Relaxed structures from a DFT study of these cases:
- the reaction [C5H7O2]* + MoCl5 → Cl* + [C5H7O2]MoCl4* at a full inhibitor layer of acetylacetone (enol) (bound by Hacac + OH* → C5H7O2* + H2O; 3.6 per nm²), less one molecule per cell, on amorphous Al2O3 with 7.2 OH per nm²
- the reaction O-H* + MoCl5 → O-MoCl4* + HCl at a full inhibitor layer of acetylacetone (enol) (bound by Hacac + OH* → C5H7O2* + H2O; 3.6 per nm²), less one molecule per cell, on amorphous Al2O3 with 7.2 OH per nm²
- MoCl5 adsorbed on a full inhibitor layer of acetylacetone (enol) (bound by Hacac + OH* → C5H7O2* + H2O; 3.6 per nm²), less one molecule per cell, on amorphous Al2O3 with 7.2 OH per nm²
- the reaction O-H* + MoCl5 → O-MoCl4* + HCl at a full inhibitor layer of acetylacetone (enol) (bound by Hacac + OH* → C5H7O2* + H2O; 3.6 per nm²) on amorphous Al2O3 with 7.2 OH per nm²
- MoCl5 adsorbed on a full inhibitor layer of acetylacetone (enol) (bound by Hacac + OH* → C5H7O2* + H2O; 3.6 per nm²) on amorphous Al2O3 with 7.2 OH per nm²

They can include metastable forms and reference structures, such as a clean host or a free molecule. Learned potentials proposed many of the starting structures, and made any amorphous part.

A slab (Al36C20Cl5H38MoO65, net moment 1 μB), relaxed in r2SCAN+rVV10 with the first 52 atoms held:
165
Lattice="10.3634 0 0 -0.0736 10.699 0 0 0 32.5" pbc="T T F"
H 0.559 4.656 6
H 9.607 0.713 6.199
H 5.632 10.403 6.731
O 0.467 5.129 6.829
O 9.748 10.666 6.761
H 9.216 6.821 7.071
O 5.081 10.394 7.52
H 5.85 3.325 7.611
H 1.074 0.032 7.696
O 8.667 6.339 7.703
O 9.895 2.857 7.856
O 7.309 9.059 7.923
O 7.394 1.112 8.008
O 5.21 2.731 8.013
O 2.407 3.369 8.13
Al 9.449 4.684 8.081
Al 1.776 5.05 8.104
O 2.843 6.349 8.106
Al 8.641 10.293 8.097
O 1.708 0.529 8.281
Al 1.059 2.227 8.485
Al 5.694 1.061 8.626
O 7.882 4.029 8.639
O 9.609 8.793 8.656
Al 8.473 2.212 8.85
Al 5.698 9.097 8.78
Al 8.071 7.672 8.858
O 3.776 9.044 9.201
Al 3.864 3.176 9.336
O 0.419 4.942 9.326
O 9.387 0.712 9.424
Al 3.141 7.388 9.432
O 4.031 1.361 9.509
O 6.329 7.542 9.528
Al 2.936 10.63 9.5
O 5.972 10.427 9.972
Al 6.879 4.149 10.114
O 0.801 2.328 10.245
O 5.134 4.168 10.174
Al 10.305 8.272 10.16
O 1.593 7.613 10.329
O 9.011 7.104 10.36
O 7.605 2.534 10.503
O 2.728 4.054 10.619
Al 0.226 0.58 10.739
O 4.096 6.629 10.674
Al 0.954 4.024 10.781
O 1.936 10.629 10.955
O 7.274 5.504 11.122
Al 5.875 6.843 11.183
O 9.971 9.604 11.252
Al 4.009 4.947 11.604
Al 5.913 10.114 11.645
Al 8.881 5.948 11.725
O 10.026 4.578 11.919
Al 8.033 1.827 12.088
Al 1.999 7.262 12.052
O 9.723 1.273 12.222
O 6.424 8.44 12.211
O 2.483 5.649 12.54
O 4.418 10.499 12.516
O 6.879 0.584 12.585
O 5.232 5.98 12.611
O 0.281 7.416 12.631
O 4.561 3.533 12.724
Al 2.565 10.422 12.684
Al 10.106 9.12 12.893
O 2.736 8.554 13.01
O 7.727 3.165 13.185
O 2.369 1.382 13.387
O 8.625 5.935 13.592
O 0.842 10.246 13.582
Al 6.06 3.301 13.744
Al 0.329 1.23 13.765
Al 3.55 2.57 13.825
Al 9.567 4.312 13.801
Al 7.124 8.442 13.897
Al 5.431 0.207 14.036
O 0.393 2.99 14.007
O 8.882 8.546 14.011
Al 2.296 5.321 14.263
Al 5.174 6.104 14.31
Al 10.018 6.999 14.394
O 5.121 1.88 14.474
H 1.211 3.266 14.504
O 0.588 5.496 14.539
O 2.763 3.767 14.8
O 3.518 6.573 14.82
Al 2.909 8.307 14.824
O 6.724 9.947 14.777
O 6.035 4.658 14.865
O 6.522 7.11 14.859
O 3.964 9.879 14.94
O 9.359 1.117 15.058
O 1.066 8.088 15.138
O 8.686 4.131 15.444
Al 7.551 5.568 15.39
H 0.625 8.874 15.52
Al 8.051 10.632 15.796
H 4.014 10.113 15.896
O 9.062 6.685 16.07
Al 8.972 2.566 16.203
O 7.403 1.55 16.262
O 9.615 9.741 16.416
O 0.395 2.663 16.742
O 3.186 8.386 16.699
H 1.543 0.307 16.775
H 1.024 5.702 16.817
H 6.725 1.668 16.932
H 2.76 3.626 16.981
O 6.818 5.627 17.143
C 9.529 6.484 17.282
H 1.105 7.39 17.252
H 3.066 5.93 17.392
O 4.264 0.138 17.548
C 0.625 6.451 17.507
O 7.279 9.892 17.461
H 4.788 6.152 17.581
H 1.702 9.498 17.63
C 10.059 10.167 17.555
C 1.147 10.432 17.647
H 2.887 2.064 17.717
C 3.672 7.935 17.772
C 0.952 2.948 17.861
C 2.439 3.055 17.855
O 8.487 2.877 18.035
C 3.812 6.468 17.967
C 7.373 5.86 18.257
C 8.715 6.233 18.365
H 0.842 6.165 18.532
H 1.465 0.277 18.557
C 7.887 9.969 18.572
C 4.118 10.265 18.643
C 9.241 10.326 18.657
H 2.817 3.487 18.781
C 4.046 8.831 18.797
C 0.235 3.105 19.046
H 3.76 6.197 19.021
C 9.208 2.99 19.079
H 9.179 6.206 19.341
H 5.88 4.848 19.412
C 6.574 5.682 19.509
H 6.361 8.945 19.645
H 9.684 10.556 19.616
H 5.98 6.581 19.691
H 4.795 1.272 19.796
H 4.314 8.412 19.759
C 7.154 9.663 19.837
C 4.162 0.391 19.907
H 0.768 3.287 19.969
H 3.137 0.747 20.053
H 6.694 10.576 20.224
H 7.436 3.087 20.274
C 8.506 2.94 20.402
H 7.221 5.547 20.374
Cl 1.467 8.34 20.405
H 7.83 9.279 20.601
H 8.669 1.953 20.845
H 4.362 10.517 20.792
H 8.913 3.675 21.098
Cl 2.62 4.784 21.493
Cl 10.048 6.087 21.971
Mo 1.906 6.861 22.025
Cl 4.158 7.567 22.08
Cl 1.702 7.402 24.185

A slab (Al36C20Cl5H38MoO65, net moment 1 μB), relaxed in r2SCAN+rVV10 with the first 52 atoms held:
165
Lattice="10.3634 0 0 -0.0736 10.699 0 0 0 32.5" pbc="T T F"
H 0.559 4.656 6
H 9.607 0.713 6.199
H 5.632 10.403 6.731
O 0.467 5.129 6.829
O 9.748 10.666 6.761
H 9.216 6.821 7.071
O 5.081 10.394 7.52
H 5.85 3.325 7.611
H 1.074 0.032 7.696
O 8.667 6.339 7.703
O 9.895 2.857 7.856
O 7.309 9.059 7.923
O 7.394 1.112 8.008
O 5.21 2.731 8.013
O 2.407 3.369 8.13
Al 9.449 4.684 8.081
Al 1.776 5.05 8.104
O 2.843 6.349 8.106
Al 8.641 10.293 8.097
O 1.708 0.529 8.281
Al 1.059 2.227 8.485
Al 5.694 1.061 8.626
O 7.882 4.029 8.639
O 9.609 8.793 8.656
Al 8.473 2.212 8.85
Al 5.698 9.097 8.78
Al 8.071 7.672 8.858
O 3.776 9.044 9.201
Al 3.864 3.176 9.336
O 0.419 4.942 9.326
O 9.387 0.712 9.424
Al 3.141 7.388 9.432
O 4.031 1.361 9.509
O 6.329 7.542 9.528
Al 2.936 10.63 9.5
O 5.972 10.427 9.972
Al 6.879 4.149 10.114
O 0.801 2.328 10.245
O 5.134 4.168 10.174
Al 10.305 8.272 10.16
O 1.593 7.613 10.329
O 9.011 7.104 10.36
O 7.605 2.534 10.503
O 2.728 4.054 10.619
Al 0.226 0.58 10.739
O 4.096 6.629 10.674
Al 0.954 4.024 10.781
O 1.936 10.629 10.955
O 7.274 5.504 11.122
Al 5.875 6.843 11.183
O 9.971 9.604 11.252
Al 4.009 4.947 11.604
Al 5.913 10.114 11.645
Al 8.882 5.948 11.725
O 10.025 4.578 11.919
Al 8.032 1.827 12.089
Al 1.999 7.262 12.052
O 9.721 1.272 12.223
O 6.424 8.441 12.211
O 2.484 5.65 12.54
O 4.417 10.499 12.514
O 6.878 0.584 12.586
O 5.232 5.981 12.612
O 0.28 7.415 12.629
O 4.562 3.534 12.724
Al 2.565 10.423 12.684
Al 10.106 9.12 12.893
O 2.735 8.554 13.009
O 7.728 3.166 13.186
O 2.369 1.383 13.386
O 8.624 5.934 13.59
O 0.841 10.246 13.583
Al 6.06 3.302 13.746
Al 0.325 1.229 13.767
Al 3.55 2.571 13.824
Al 9.564 4.311 13.8
Al 7.123 8.443 13.898
Al 5.429 0.207 14.034
O 0.39 2.989 14.008
O 8.881 8.545 14.009
Al 2.295 5.323 14.263
Al 5.173 6.105 14.311
Al 10.016 6.998 14.392
O 5.12 1.881 14.474
H 1.21 3.266 14.502
O 0.587 5.496 14.536
O 2.761 3.768 14.798
O 3.518 6.574 14.821
Al 2.908 8.309 14.823
O 6.721 9.946 14.779
O 6.034 4.659 14.867
O 6.521 7.111 14.86
O 3.959 9.882 14.937
O 9.356 1.115 15.061
O 1.064 8.089 15.136
O 8.686 4.133 15.445
Al 7.549 5.569 15.393
H 0.624 8.874 15.519
Al 8.042 10.637 15.801
H 4.003 10.123 15.891
O 9.064 6.684 16.069
Al 8.972 2.567 16.203
O 7.398 1.559 16.258
O 9.599 9.736 16.421
O 0.395 2.661 16.741
O 3.181 8.39 16.698
H 1.544 0.275 16.77
H 1.01 5.647 16.826
H 6.716 1.681 16.922
H 2.756 3.633 16.978
O 6.82 5.632 17.147
H 1.128 7.345 17.207
C 9.535 6.477 17.278
H 3.078 5.942 17.414
O 4.238 0.161 17.528
C 0.631 6.425 17.496
O 7.265 9.915 17.471
H 4.798 6.175 17.597
C 10.048 10.165 17.557
C 1.138 10.418 17.649
H 2.893 2.068 17.704
H 1.683 9.479 17.652
C 3.674 7.954 17.773
C 0.954 2.942 17.86
C 2.44 3.055 17.85
O 8.489 2.88 18.035
C 3.821 6.489 17.982
C 7.379 5.863 18.26
C 8.723 6.232 18.364
H 0.852 6.164 18.527
H 1.456 0.275 18.551
C 7.874 10.001 18.581
C 4.1 10.294 18.627
C 9.234 10.339 18.66
H 2.819 3.484 18.778
C 4.046 8.861 18.79
C 0.239 3.095 19.046
H 3.772 6.227 19.039
C 9.211 2.987 19.079
H 9.19 6.202 19.339
H 5.888 4.856 19.422
C 6.583 5.689 19.514
H 9.682 10.574 19.615
H 5.99 6.59 19.695
H 6.365 8.988 19.689
H 4.766 1.307 19.777
H 4.325 8.451 19.752
C 4.129 0.428 19.885
C 7.136 9.736 19.853
H 3.104 0.792 20.011
H 0.773 3.273 19.969
H 6.646 10.654 20.186
H 7.434 3.041 20.271
C 8.51 2.951 20.403
H 7.232 5.556 20.378
Cl 1.466 8.338 20.391
H 7.812 9.409 20.642
H 4.314 10.56 20.778
H 8.725 1.993 20.888
H 8.88 3.733 21.068
Cl 2.6 4.777 21.494
Cl 10.04 6.104 21.977
Mo 1.904 6.862 22.014
Cl 4.162 7.556 22.052
Cl 1.717 7.417 24.172

A slab (Al36C20Cl5H38MoO65, net moment 1 μB), relaxed in r2SCAN+rVV10 with the first 52 atoms held:
165
Lattice="10.3634 0 0 -0.0736 10.699 0 0 0 32.5" pbc="T T F"
H 0.559 4.656 6
H 9.607 0.713 6.199
H 5.632 10.403 6.731
O 0.467 5.129 6.829
O 9.748 10.666 6.761
H 9.216 6.821 7.071
O 5.081 10.394 7.52
H 5.85 3.325 7.611
H 1.074 0.032 7.696
O 8.667 6.339 7.703
O 9.895 2.857 7.856
O 7.309 9.059 7.923
O 7.394 1.112 8.008
O 5.21 2.731 8.013
O 2.407 3.369 8.13
Al 9.449 4.684 8.081
Al 1.776 5.05 8.104
O 2.843 6.349 8.106
Al 8.641 10.293 8.097
O 1.708 0.529 8.281
Al 1.059 2.227 8.485
Al 5.694 1.061 8.626
O 7.882 4.029 8.639
O 9.609 8.793 8.656
Al 8.473 2.212 8.85
Al 5.698 9.097 8.78
Al 8.071 7.672 8.858
O 3.776 9.044 9.201
Al 3.864 3.176 9.336
O 0.419 4.942 9.326
O 9.387 0.712 9.424
Al 3.141 7.388 9.432
O 4.031 1.361 9.509
O 6.329 7.542 9.528
Al 2.936 10.63 9.5
O 5.972 10.427 9.972
Al 6.879 4.149 10.114
O 0.801 2.328 10.245
O 5.134 4.168 10.174
Al 10.305 8.272 10.16
O 1.593 7.613 10.329
O 9.011 7.104 10.36
O 7.605 2.534 10.503
O 2.728 4.054 10.619
Al 0.226 0.58 10.739
O 4.096 6.629 10.674
Al 0.954 4.024 10.781
O 1.936 10.629 10.955
O 7.274 5.504 11.122
Al 5.875 6.843 11.183
O 9.971 9.604 11.252
Al 4.009 4.947 11.604
Al 5.938 10.115 11.649
Al 8.88 5.95 11.725
O 10.023 4.582 11.918
Al 8.052 1.827 12.079
Al 1.986 7.259 12.06
O 9.747 1.285 12.215
O 6.431 8.428 12.203
O 2.479 5.649 12.547
O 4.429 10.488 12.511
O 6.93 0.564 12.58
O 5.227 5.981 12.616
O 0.262 7.424 12.643
O 4.564 3.53 12.718
Al 2.574 10.405 12.68
Al 10.107 9.129 12.896
O 2.73 8.542 13.022
O 7.731 3.156 13.181
O 2.378 1.388 13.368
O 8.621 5.949 13.59
O 0.863 10.245 13.569
Al 0.409 1.254 13.721
Al 6.063 3.294 13.734
Al 3.553 2.58 13.827
Al 9.567 4.317 13.804
Al 7.104 8.414 13.893
O 0.414 3.009 13.991
O 8.865 8.618 14.039
Al 5.365 0.18 14.064
Al 2.292 5.329 14.275
Al 5.163 6.093 14.319
Al 9.994 7 14.414
O 5.122 1.871 14.464
H 1.217 3.286 14.511
O 0.582 5.506 14.54
O 2.769 3.775 14.802
O 3.51 6.583 14.838
Al 2.889 8.313 14.85
O 6.669 9.921 14.764
O 6.028 4.643 14.863
O 6.515 7.093 14.865
O 3.909 9.9 14.942
O 9.454 1.086 15.017
O 1.022 8.099 15.14
O 8.674 4.093 15.436
Al 7.536 5.543 15.422
Al 8.113 10.646 15.531
H 0.646 8.888 15.555
H 3.924 10.17 15.901
O 9.047 6.648 16.068
Al 8.984 2.534 16.218
O 7.463 1.42 16.264
O 0.388 2.646 16.74
O 3.068 8.442 16.714
O 8.945 9.643 16.723
H 0.897 0.223 16.831
H 6.786 1.473 16.942
H 0.988 5.56 16.866
H 2.751 3.608 17.041
O 6.796 5.612 17.152
H 1.128 7.272 17.18
C 9.521 6.43 17.283
O 4.204 0.203 17.415
H 3.048 5.997 17.469
C 0.616 6.371 17.501
H 4.769 6.275 17.602
H 1.212 9.391 17.613
H 2.844 2.007 17.695
C 0.638 10.313 17.719
C 3.619 8.031 17.78
C 9.544 9.998 17.837
C 0.931 2.91 17.877
C 2.416 2.999 17.883
O 8.464 2.836 18.01
C 3.795 6.572 18.005
C 7.355 5.853 18.265
C 8.71 6.183 18.364
O 6.734 9.502 18.403
H 0.834 6.151 18.542
C 4.175 10.37 18.535
H 1.086 0.136 18.599
H 2.797 3.38 18.829
C 4.053 8.949 18.754
C 9.171 2.951 19.068
C 0.199 3.059 19.051
H 3.783 6.33 19.067
C 8.939 9.99 19.061
H 9.177 6.149 19.339
C 7.583 9.574 19.299
H 5.805 4.95 19.439
H 5.051 1.4 19.505
C 6.552 5.739 19.517
H 6.021 6.682 19.677
H 4.364 8.556 19.711
C 4.43 0.538 19.75
H 9.556 10.194 19.928
H 0.721 3.238 19.981
H 3.446 0.913 20.052
H 7.389 3.13 20.234
C 8.445 2.91 20.374
H 7.193 5.583 20.383
Cl 1.466 8.347 20.414
H 4.768 10.688 20.595
C 7.257 9.212 20.728
H 8.531 1.896 20.777
H 6.233 8.868 20.833
H 8.889 3.59 21.101
H 7.942 8.431 21.073
Cl 2.623 4.729 21.382
H 7.419 10.075 21.379
Cl 10.029 6.027 21.869
Mo 1.909 6.795 21.979
Cl 4.167 7.503 22.06
Cl 1.683 7.262 24.154

A slab (Al36C20H38O65), relaxed in r2SCAN+rVV10 with the first 52 atoms held:
159
Lattice="10.3634 0 0 -0.0736 10.699 0 0 0 30" pbc="T T F"
H 0.559 4.656 6
H 9.607 0.713 6.199
H 5.632 10.403 6.731
O 0.467 5.129 6.829
O 9.748 10.666 6.761
H 9.216 6.821 7.071
O 5.081 10.394 7.52
H 5.85 3.325 7.611
H 1.074 0.032 7.696
O 8.667 6.339 7.703
O 9.895 2.857 7.856
O 7.309 9.059 7.923
O 7.394 1.112 8.008
O 5.21 2.731 8.013
O 2.407 3.369 8.13
Al 9.449 4.684 8.081
Al 1.776 5.05 8.104
O 2.843 6.349 8.106
Al 8.641 10.293 8.097
O 1.708 0.529 8.281
Al 1.059 2.227 8.485
Al 5.694 1.061 8.626
O 7.882 4.029 8.639
O 9.609 8.793 8.656
Al 8.473 2.212 8.85
Al 5.698 9.097 8.78
Al 8.071 7.672 8.858
O 3.776 9.044 9.201
Al 3.864 3.176 9.336
O 0.419 4.942 9.326
O 9.387 0.712 9.424
Al 3.141 7.388 9.432
O 4.031 1.361 9.509
O 6.329 7.542 9.528
Al 2.936 10.63 9.5
O 5.972 10.427 9.972
Al 6.879 4.149 10.114
O 0.801 2.328 10.245
O 5.134 4.168 10.174
Al 10.305 8.272 10.16
O 1.593 7.613 10.329
O 9.011 7.104 10.36
O 7.605 2.534 10.503
O 2.728 4.054 10.619
Al 0.226 0.58 10.739
O 4.096 6.629 10.674
Al 0.954 4.024 10.781
O 1.936 10.629 10.955
O 7.274 5.504 11.122
Al 5.875 6.843 11.183
O 9.971 9.604 11.252
Al 4.009 4.947 11.604
Al 5.906 10.123 11.65
Al 8.881 5.947 11.722
O 10.027 4.577 11.922
Al 8.033 1.828 12.087
Al 2.004 7.266 12.06
O 9.724 1.275 12.222
O 6.417 8.443 12.204
O 2.475 5.644 12.534
O 4.408 10.489 12.536
O 6.873 0.596 12.578
O 5.234 5.97 12.604
O 0.28 7.416 12.629
O 4.557 3.528 12.726
Al 2.552 10.411 12.69
Al 10.099 9.119 12.892
O 2.736 8.549 13.038
O 7.729 3.163 13.189
O 2.358 1.379 13.382
O 8.624 5.934 13.588
O 0.836 10.24 13.583
Al 6.058 3.288 13.744
Al 0.328 1.224 13.766
Al 3.54 2.566 13.819
Al 9.573 4.318 13.796
Al 7.117 8.446 13.886
O 0.38 2.983 14.028
O 8.874 8.544 14.003
Al 5.391 0.196 14.062
Al 2.292 5.317 14.258
Al 5.172 6.096 14.302
Al 10.016 7.003 14.389
O 5.104 1.878 14.483
H 1.214 3.261 14.504
O 0.587 5.502 14.545
O 2.744 3.757 14.797
O 3.518 6.552 14.799
O 6.519 7.108 14.838
O 6.704 9.949 14.76
O 6.037 4.65 14.859
Al 2.918 8.291 14.87
O 3.947 9.896 14.993
O 9.355 1.092 15.057
O 1.05 8.093 15.138
O 8.704 4.147 15.443
Al 7.549 5.569 15.367
H 0.626 8.883 15.521
Al 7.999 10.665 15.788
H 4 10.056 15.959
O 9.043 6.694 16.059
O 7.392 1.624 16.208
Al 8.994 2.569 16.171
O 9.496 9.716 16.48
O 0.428 2.57 16.722
O 3.204 8.317 16.698
H 6.706 1.767 16.862
H 2.856 3.358 16.931
H 1.488 10.58 16.93
H 1.111 7.269 17.04
H 0.88 5.543 17.053
O 6.784 5.674 17.113
H 2.916 5.778 17.178
C 9.477 6.55 17.285
O 7.123 10.052 17.415
H 4.622 5.964 17.452
C 0.562 6.475 17.533
C 9.912 10.094 17.641
H 2.87 1.817 17.761
C 1.006 2.85 17.825
C 2.494 2.846 17.826
C 3.638 6.253 17.831
C 3.514 7.745 17.797
C 1.009 10.203 17.834
O 8.534 2.93 18
O 3.953 10.643 17.955
H 1.446 9.228 18.053
C 7.287 6.012 18.221
C 8.627 6.379 18.358
H 0.784 6.428 18.596
C 7.673 10.187 18.551
H 1.312 0.168 18.665
H 2.897 3.297 18.733
C 9.053 10.363 18.699
H 3.531 5.867 18.845
C 3.705 8.499 18.948
C 0.293 3.112 19.002
C 9.265 3.083 19.031
C 3.779 9.93 18.954
H 9.056 6.424 19.348
H 5.796 5.085 19.446
C 6.415 5.982 19.437
H 5.741 6.843 19.391
H 6.206 0.336 19.724
H 6.158 9.285 19.721
H 9.472 10.604 19.666
C 6.797 10.17 19.758
H 0.84 3.291 19.917
H 3.753 7.982 19.899
H 7.651 3.79 20.236
H 3.985 0.942 20.258
C 8.541 3.174 20.341
C 3.604 10.597 20.309
H 7.002 6.053 20.35
H 8.206 2.169 20.616
H 2.546 10.559 20.588
H 7.372 10.181 20.683
H 9.174 3.558 21.14
H 4.158 10.081 21.095

A slab (Al36C20Cl5H38MoO65, net moment 1 μB), relaxed in r2SCAN+rVV10 with the first 52 atoms held:
165
Lattice="10.3634 0 0 -0.0736 10.699 0 0 0 32.5" pbc="T T F"
H 0.559 4.656 6
H 9.607 0.713 6.199
H 5.632 10.403 6.731
O 0.467 5.129 6.829
O 9.748 10.666 6.761
H 9.216 6.821 7.071
O 5.081 10.394 7.52
H 5.85 3.325 7.611
H 1.074 0.032 7.696
O 8.667 6.339 7.703
O 9.895 2.857 7.856
O 7.309 9.059 7.923
O 7.394 1.112 8.008
O 5.21 2.731 8.013
O 2.407 3.369 8.13
Al 9.449 4.684 8.081
Al 1.776 5.05 8.104
O 2.843 6.349 8.106
Al 8.641 10.293 8.097
O 1.708 0.529 8.281
Al 1.059 2.227 8.485
Al 5.694 1.061 8.626
O 7.882 4.029 8.639
O 9.609 8.793 8.656
Al 8.473 2.212 8.85
Al 5.698 9.097 8.78
Al 8.071 7.672 8.858
O 3.776 9.044 9.201
Al 3.864 3.176 9.336
O 0.419 4.942 9.326
O 9.387 0.712 9.424
Al 3.141 7.388 9.432
O 4.031 1.361 9.509
O 6.329 7.542 9.528
Al 2.936 10.63 9.5
O 5.972 10.427 9.972
Al 6.879 4.149 10.114
O 0.801 2.328 10.245
O 5.134 4.168 10.174
Al 10.305 8.272 10.16
O 1.593 7.613 10.329
O 9.011 7.104 10.36
O 7.605 2.534 10.503
O 2.728 4.054 10.619
Al 0.226 0.58 10.739
O 4.096 6.629 10.674
Al 0.954 4.024 10.781
O 1.936 10.629 10.955
O 7.274 5.504 11.122
Al 5.875 6.843 11.183
O 9.971 9.604 11.252
Al 4.009 4.947 11.604
Al 5.908 10.127 11.636
Al 8.897 5.912 11.715
O 10.008 4.521 11.911
Al 8.041 1.824 12.081
Al 2.037 7.226 12.055
O 9.713 1.249 12.219
O 6.401 8.475 12.21
O 4.392 10.503 12.473
O 6.844 0.625 12.568
O 2.514 5.619 12.638
O 5.24 5.998 12.598
O 0.296 7.371 12.59
Al 2.554 10.421 12.68
O 4.559 3.599 12.776
Al 10.126 9.094 12.88
O 2.764 8.525 13.006
O 7.786 3.158 13.231
O 2.374 1.419 13.347
O 8.591 5.864 13.593
O 0.91 10.186 13.558
Al 0.198 1.076 13.821
Al 3.545 2.579 13.787
Al 6.1 3.326 13.792
Al 9.43 4.18 13.87
O 8.868 8.497 13.894
Al 7.131 8.553 13.885
Al 5.33 0.226 13.989
O 0.222 2.826 14.142
Al 5.213 6.172 14.284
Al 10.007 6.902 14.279
O 5.1 1.905 14.42
Al 2.255 5.387 14.399
O 0.509 5.332 14.462
H 0.966 3.162 14.653
O 6.108 4.741 14.835
O 6.552 7.192 14.827
Al 2.882 8.328 14.838
O 6.608 10.039 14.781
O 3.58 6.6 14.87
O 3.831 9.963 14.9
O 9.311 0.585 14.959
O 2.846 3.753 14.998
O 1.131 7.773 15.016
Al 7.618 5.695 15.37
O 8.66 4.217 15.607
Al 7.824 0.393 15.736
H 3.713 10.364 15.782
O 9.062 6.92 15.944
H 9.912 9.425 15.949
O 7.202 2.061 16.03
H 1.077 7.735 15.981
H 5.22 8.725 16.431
H 6.328 2.021 16.468
Cl 1.465 1.662 16.626
O 2.679 8.502 16.746
H 4.993 7.019 16.808
C 9.88 8.965 16.934
Al 8.388 3.175 17.024
C 9.072 7.735 16.971
Mo 2.892 3.356 17.073
Cl 4.836 4.361 17.247
Cl 1.702 5.311 17.203
O 7.107 5.706 17.18
C 4.935 8.025 17.214
Cl 4.381 1.319 17.299
H 0.537 8.781 17.297
O 7.134 10.44 17.345
O 9.285 1.649 17.65
C 3.54 8.24 17.681
H 9.49 9.654 17.676
H 5.667 8.104 18.001
C 8.335 7.461 18.109
O 9.416 4.25 18.184
C 7.408 6.428 18.181
O 7.112 3.029 18.374
C 7.2 10.524 18.618
C 9.398 1.07 18.791
H 5.121 10.057 18.912
C 3.268 8.086 19.027
H 8.493 8.102 18.965
H 1.038 0.527 19.122
C 8.372 0.299 19.323
O 0.93 8.436 19.308
Cl 2.78 3.213 19.403
H 6.125 5.261 19.437
C 6.067 9.997 19.441
H 0.682 2.203 19.52
C 9.374 4.317 19.458
C 6.679 6.193 19.471
C 0.291 1.193 19.567
C 7.285 3.087 19.637
H 5.952 6.991 19.629
H 4.133 7.847 19.631
H 10.197 6.252 19.743
H 6.259 8.954 19.701
C 2.039 8.138 19.759
H 5.452 2.031 19.913
H 0.997 4.958 19.881
C -0.027 5.238 20.13
C 8.425 3.63 20.224
H 7.367 6.204 20.315
H 8.428 0.051 20.375
H 5.999 10.547 20.377
C 6.136 2.651 20.489
H 0.147 0.886 20.6
H 5.578 3.531 20.822
H 10.208 5.235 21.211
C 2.163 7.779 21.233
H 8.472 3.697 21.302
H 2.528 6.754 21.344
H 6.485 2.132 21.383
H 1.192 7.873 21.716
H 2.884 8.433 21.73
